Relaxed structures from a DFT study of As on Zn's site in ZnO (P63mc)

They can include metastable forms, forms that only their symmetry keeps from distorting, and reference structures, such as a clean host or a free molecule. Many lattices were held, and may come from another functional. Learned potentials proposed many of the starting structures, and made any amorphous part.

A supercell with the defect (1 As, 70 O and 69 Zn atoms, charge +2, net moment 1 μB), relaxed in HSE06:
140
Lattice="0 11.2078 -5.2115 8.0885 -8.4059 -5.2115 -8.0885 -8.4059 -5.2115" pbc="T T T"
O 0.007 -9.344 -13.665
O -0.006 -3.74 -13.663
Zn -0.073 -7.515 -13.031
Zn -1.631 -4.662 -13.009
Zn 1.617 -4.583 -13.025
Zn -3.22 -1.875 -13.041
Zn 0 -1.852 -13.016
Zn 3.235 -1.852 -13.016
O 0.009 -13.075 -11.062
O -1.607 -10.264 -11.051
O 1.617 -10.271 -11.052
O 0.021 -7.462 -11.095
O 3.215 -7.462 -11.095
O 1.618 -4.689 -11.09
O -3.224 -1.864 -11.058
O -1.615 0.921 -11.056
O 1.619 0.92 -11.054
O 4.853 0.922 -11.056
O -3.223 -7.468 -11.042
O -1.605 -4.671 -11.046
O 0.007 -1.878 -11.046
O 3.229 -1.877 -11.046
O -4.907 0.967 -10.986
As -6.468 1.865 -10.527
Zn -0.087 -14.885 -10.401
Zn -1.617 -12.129 -10.432
Zn 1.617 -12.131 -10.416
Zn 0.008 -9.332 -10.423
Zn -1.603 -6.536 -10.424
Zn 1.618 -6.535 -10.408
Zn -3.222 -3.744 -10.425
Zn 0.009 -3.739 -10.411
Zn 3.227 -3.738 -10.412
Zn -4.841 -1.038 -10.405
Zn -1.6 -0.944 -10.412
Zn 1.618 -0.939 -10.404
Zn 4.836 -0.943 -10.412
Zn -3.136 1.91 -10.401
Zn 0.016 1.859 -10.421
Zn 3.22 1.859 -10.421
Zn 6.371 1.913 -10.399
O -6.472 1.868 -8.735
O -1.612 -12.144 -8.454
O 0.006 -9.335 -8.452
O 3.231 -9.335 -8.452
O -1.604 -6.537 -8.45
O 4.84 -6.537 -8.452
O -6.471 -3.734 -8.46
O -4.86 -0.939 -8.453
O -4.848 4.665 -8.452
O -1.621 4.667 -8.452
O 4.856 4.667 -8.452
O 1.618 -12.148 -8.445
O -3.228 -9.34 -8.429
O -4.849 -6.539 -8.431
O 1.618 -6.535 -8.448
O -3.233 -3.735 -8.448
O 0.007 -3.735 -8.44
O 3.229 -3.734 -8.44
O 6.468 -3.734 -8.45
O -1.619 -0.933 -8.436
O 1.618 -0.932 -8.424
O 4.855 -0.932 -8.437
O -3.234 1.875 -8.449
O 0 1.865 -8.443
O 3.236 1.865 -8.443
O 6.47 1.875 -8.449
O 1.617 4.662 -8.444
Zn -4.831 -10.285 -7.913
Zn -1.597 -10.279 -7.828
Zn 1.618 -10.276 -7.82
Zn 4.834 -10.279 -7.828
Zn -3.214 -7.463 -7.835
Zn 0.008 -7.474 -7.812
Zn 3.228 -7.473 -7.812
Zn -4.851 -4.656 -7.832
Zn -1.611 -4.669 -7.822
Zn 1.618 -4.671 -7.804
Zn 4.847 -4.668 -7.823
Zn -6.471 -1.886 -7.803
Zn -3.222 -1.879 -7.811
Zn 0.001 -1.87 -7.806
Zn 3.235 -1.87 -7.807
Zn 6.458 -1.879 -7.812
Zn -4.779 0.89 -7.819
Zn -1.6 0.929 -7.806
Zn 1.618 0.937 -7.807
Zn 4.835 0.929 -7.805
Zn -3.222 3.744 -7.799
Zn -0.002 3.733 -7.824
Zn 3.237 3.733 -7.823
Zn -1.633 6.531 -7.83
Zn 1.618 6.52 -7.838
O -4.864 -4.67 -5.85
O 1.618 6.539 -5.85
O -6.476 -7.553 -5.772
O -3.235 -7.473 -5.849
O -0.001 -7.483 -5.837
O 3.235 -7.483 -5.838
O 6.468 -7.472 -5.849
O -1.625 -4.668 -5.841
O 1.618 -4.677 -5.824
O 4.86 -4.667 -5.842
O -3.246 -1.859 -5.838
O -0.006 -1.868 -5.815
O 3.241 -1.868 -5.816
O -1.63 0.937 -5.83
O 1.618 0.942 -5.815
O -3.247 3.736 -5.836
O -0.01 3.74 -5.841
O 3.245 3.74 -5.84
O -1.627 6.545 -5.846
O 0.063 9.384 -5.771
Zn -4.769 -6.481 -5.19
Zn -1.596 -6.528 -5.218
Zn 1.618 -6.55 -5.212
Zn 4.829 -6.527 -5.218
Zn -3.237 -3.724 -5.22
Zn -0.003 -3.747 -5.219
Zn 3.238 -3.746 -5.219
Zn -4.861 -0.926 -5.212
Zn -1.63 -0.93 -5.216
Zn 1.618 -0.933 -5.237
Zn 4.866 -0.93 -5.215
Zn -3.25 1.871 -5.213
Zn -0.013 1.876 -5.22
Zn 3.248 1.875 -5.219
Zn 1.617 4.646 -5.227
Zn -1.631 4.664 -5.215
Zn -0.01 7.37 -5.193
O -3.242 -3.739 -3.242
O -0.002 -3.738 -3.218
O 3.239 -3.739 -3.219
O -1.623 -0.934 -3.218
O 1.619 -0.936 -3.206
O -0.004 1.868 -3.22
Zn -0.02 -1.877 -2.704
Zn 1.617 0.954 -2.706
Zn -1.639 0.944 -2.624
Zn -0.003 3.75 -2.621
